Relaxed structures from a DFT study of these cases:
- a layer of atomic H on the Al/Ir-terminated IrAl(110) surface; 9.8 H atoms/nm²
- subsurface interstitial H under the Al/Ir-terminated IrAl(110) surface
- inward diffusion of H at the Al/Ir-terminated IrAl(110) surface
- outward diffusion of H at the Al/Ir-terminated IrAl(110) surface
- the transition state for diffusion of H into the Al/Ir-terminated IrAl(110) surface

They can include metastable forms, forms that only their symmetry keeps from distorting, and reference structures, such as a clean host or a free molecule. Many lattices were held, and may come from another functional. Learned potentials proposed many of the starting structures, and made any amorphous part.

A slab (24 Al, 5 H and 24 Ir atoms), relaxed in rev-vdW-DF2 with the first 16 atoms held:
53
Lattice="7.3646 0 0 -2.4549 6.9434 0 0 0 24.1" pbc="T T F"
Al 3.682 0 5.5
Ir 6.137 0.868 5.5
Al 1.227 1.736 5.5
Ir 3.682 2.604 5.5
Al -1.227 3.472 5.5
Ir 1.227 4.34 5.5
Al 3.682 5.207 5.5
Ir -1.227 6.075 5.5
Al 0 0 7.626
Ir 2.455 0.868 7.626
Al 4.91 1.736 7.626
Ir 0 2.604 7.626
Al 2.455 3.472 7.626
Ir 4.91 4.34 7.626
Al 0 5.207 7.626
Ir 2.455 6.075 7.626
Al 3.675 0.013 9.715
Al 1.23 1.742 9.742
Al -1.222 3.475 9.741
Al 3.698 5.204 9.715
Ir 6.142 0.874 9.77
Ir 3.687 2.61 9.765
Ir 1.227 4.339 9.756
Ir -1.222 6.082 9.765
Ir 2.426 6.034 11.793
Al 0.023 0.011 11.89
Ir 2.476 0.863 11.879
Al 4.913 1.761 11.89
Ir 0.004 2.609 11.884
Al 2.459 3.448 11.905
Ir 4.899 4.357 11.879
Al -0.023 5.203 11.905
H 2.861 6.65 13.3
Ir 6.199 0.954 14.034
Ir 3.715 2.596 13.989
Ir 1.25 4.37 13.966
Ir -1.245 6.102 13.989
Al 3.596 0.017 14.133
Al 1.266 1.767 14.077
Al -1.209 3.518 14.076
Al 3.728 5.132 14.132
Ir -0.019 2.575 16.134
Ir 2.43 6.038 16.117
Ir 2.398 0.827 16.162
Ir 4.891 4.271 16.162
Al 4.878 1.706 16.32
Al 2.432 3.446 16.309
Al -0.016 5.177 16.31
Al 4.894 6.902 16.322
H 2.679 1.216 17.724
H 0.242 2.944 17.7
H 5.149 4.648 17.73
H 2.74 6.477 17.665

A slab (24 Al, 5 H and 24 Ir atoms), relaxed in rev-vdW-DF2 with the first 16 atoms held:
53
Lattice="7.3646 0 0 -2.4549 6.9434 0 0 0 24.1" pbc="T T F"
Al 3.682 0 5.5
Ir 6.137 0.868 5.5
Al 1.227 1.736 5.5
Ir 3.682 2.604 5.5
Al -1.227 3.472 5.5
Ir 1.227 4.34 5.5
Al 3.682 5.207 5.5
Ir -1.227 6.075 5.5
Al 0 0 7.626
Ir 2.455 0.868 7.626
Al 4.91 1.736 7.626
Ir 0 2.604 7.626
Al 2.455 3.472 7.626
Ir 4.91 4.34 7.626
Al 0 5.207 7.626
Ir 2.455 6.075 7.626
Al 3.685 0.002 9.736
Al 1.229 1.74 9.736
Al -1.224 3.475 9.737
Al 3.684 5.21 9.737
Ir 6.14 0.871 9.758
Ir 3.684 2.608 9.758
Ir 1.231 4.344 9.762
Ir -1.223 6.078 9.759
Ir 2.459 0.874 11.868
Al 4.904 1.746 11.878
Ir 0.005 2.611 11.865
Al 2.458 3.474 11.896
Ir 4.914 4.345 11.868
Al 0.002 5.211 11.896
Ir 2.458 6.079 11.868
Al -2.442 6.941 11.879
Ir 6.164 0.905 13.919
Al 3.68 0.009 14.033
Ir 3.697 2.612 13.977
Ir 1.235 4.35 13.977
Al 3.691 5.208 14.034
Ir -1.223 6.092 13.977
Al 1.242 1.746 14.053
Al -1.222 3.488 14.053
H 5.84 0.443 15.585
Ir 2.474 0.862 16.122
Ir -0.039 2.547 16.117
Ir 4.899 4.355 16.122
Ir 2.417 6.022 16.12
Al 2.413 3.461 16.254
Al 0.004 5.165 16.254
Al 4.799 1.852 16.426
Al -2.307 6.877 16.427
H 2.567 0.971 17.744
H 0.108 2.751 17.723
H 4.962 4.47 17.744
H 2.614 6.301 17.716
